Relaxed crystal structures

BaBi2S4 (P-6), relaxed in r2SCAN+rVV10:
{"group": "P-6", "cell": {"a": 21.757, "c": 4.137}, "sites": [["Ba", "1a", 0, 0, 0], ["Ba", "1c", "1/3", "2/3", 0], ["Ba", "1f", "2/3", "1/3", 0.5], ["Ba", "3j", 0.0965, 0.2524, 0], ["Ba", "3k", 0.5121, 0.4272, 0.5], ["Bi", "3j", 0.1341, 0.4757, 0], ["Bi", "3j", 0.3017, 0.2924, 0], ["Bi", "3j", 0.4494, 0.2264, 0], ["Bi", "3k", 0.1371, 0.6716, 0.5], ["Bi", "3k", 0.2174, 0.1053, 0.5], ["Bi", "3k", 0.3672, 0.0411, 0.5], ["S", "3j", 0.0308, 0.5999, 0], ["S", "3j", 0.1694, 0.1514, 0], ["S", "3j", 0.2291, 0.7336, 0], ["S", "3j", 0.2904, 0.0649, 0], ["S", "3j", 0.4397, 0.0178, 0], ["S", "3j", 0.56, 0.3491, 0], ["S", "3k", 0.0178, 0.1246, 0.5], ["S", "3k", 0.0883, 0.7702, 0.5], ["S", "3k", 0.0988, 0.3715, 0.5], ["S", "3k", 0.1912, 0.578, 0.5], ["S", "3k", 0.3754, 0.2653, 0.5], ["S", "3k", 0.4985, 0.1824, 0.5]]}

BaCu2SnS4 (P3121), relaxed in r2SCAN+rVV10:
{"group": "P3_121", "cell": {"a": 6.355, "c": 15.643}, "sites": [["Ba", "3a", 0.4273, 0, "1/3"], ["Cu", "6c", 0.063, 0.4296, 0.4213], ["Sn", "3b", 0.2952, 0, "5/6"], ["S", "6c", 0.0582, 0.5592, 0.0466], ["S", "6c", 0.1131, 0.7653, 0.5017]]}

BaCu2SnS4 (P3121), relaxed in r2SCANh:
{"group": "P3_121", "cell": {"a": 6.383, "c": 15.749}, "sites": [["Ba", "3a", 0.4285, 0, "1/3"], ["Cu", "6c", 0.0666, 0.4288, 0.4216], ["Sn", "3b", 0.2926, 0, "5/6"], ["S", "6c", 0.056, 0.5519, 0.0475], ["S", "6c", 0.1112, 0.7651, 0.5011]]}

BaY2S4 (Pnma), relaxed in r2SCAN+rVV10:
{"group": "Pnma", "cell": {"a": 12.217, "b": 4.031, "c": 14.492}, "sites": [["Ba", "4c", 0.2424, 0.25, 0.1618], ["Y", "4c", 0.0678, 0.25, 0.3916], ["Y", "4c", 0.0788, 0.25, 0.8984], ["S", "4c", 0.0818, 0.25, 0.5774], ["S", "4c", 0.2925, 0.25, 0.8358], ["S", "4c", 0.3748, 0.25, 0.5234], ["S", "4c", 0.478, 0.25, 0.283]]}

BaSnS3 (Pnma), relaxed in r2SCAN+rVV10:
{"group": "Pnma", "cell": {"a": 8.533, "b": 3.933, "c": 14.56}, "sites": [["Ba", "4c", 0.0775, 0.25, 0.174], ["Sn", "4c", 0.3322, 0.25, 0.9427], ["S", "4c", 0.21, 0.25, 0.7903], ["S", "4c", 0.3387, 0.25, 0.5025], ["S", "4c", 0.4719, 0.25, 0.1011]]}

BaGaAlS4 (P4/nbm), relaxed in r2SCAN+rVV10:
{"group": "P4/nbm", "origin": 2, "cell": {"a": 7.745, "c": 5.927}, "sites": [["Ba", "2a", 0.25, 0.25, 0], ["Ga", "2d", 0.75, 0.25, 0.5], ["Al", "2c", 0.75, 0.25, 0], ["S", "8m", 0.0925, 0.9075, 0.2464]]}

BaGaAlS4 (Fddd), relaxed in r2SCAN+rVV10:
{"group": "Fddd", "origin": 2, "cell": {"a": 21.044, "b": 21.855, "c": 12.259}, "sites": [["Ba", "8a", 0.125, 0.125, 0.125], ["Ba", "8b", 0.125, 0.125, 0.625], ["Ba", "16f", 0.125, 0.8729, 0.125], ["Al", "32h", -0.0136, -0.0004, 0.1207], ["Ga", "32h", 0.0532, 0, 0.4142], ["S", "32h", -0.0004, 0.0778, 0.0007], ["S", "32h", 0.0001, 0.0783, 0.4998], ["S", "32h", 0.178, -0.0008, 0.0161], ["S", "32h", 0.1543, 0.0009, 0.4862]]}

Ba3SiS5 (Pnma), relaxed in r2SCAN+rVV10:
{"group": "Pnma", "cell": {"a": 11.941, "b": 9.478, "c": 8.545}, "sites": [["Ba", "4c", 0.0225, 0.25, 0.1128], ["Ba", "8d", 0.1815, 0.0193, 0.5763], ["Si", "4c", 0.4024, 0.25, 0.8062], ["S", "4c", 0.2266, 0.25, 0.8497], ["S", "4c", 0.2664, 0.25, 0.3178], ["S", "4c", 0.4946, 0.25, 0.0161], ["S", "8d", 0.0554, 0.5644, 0.1851]]}
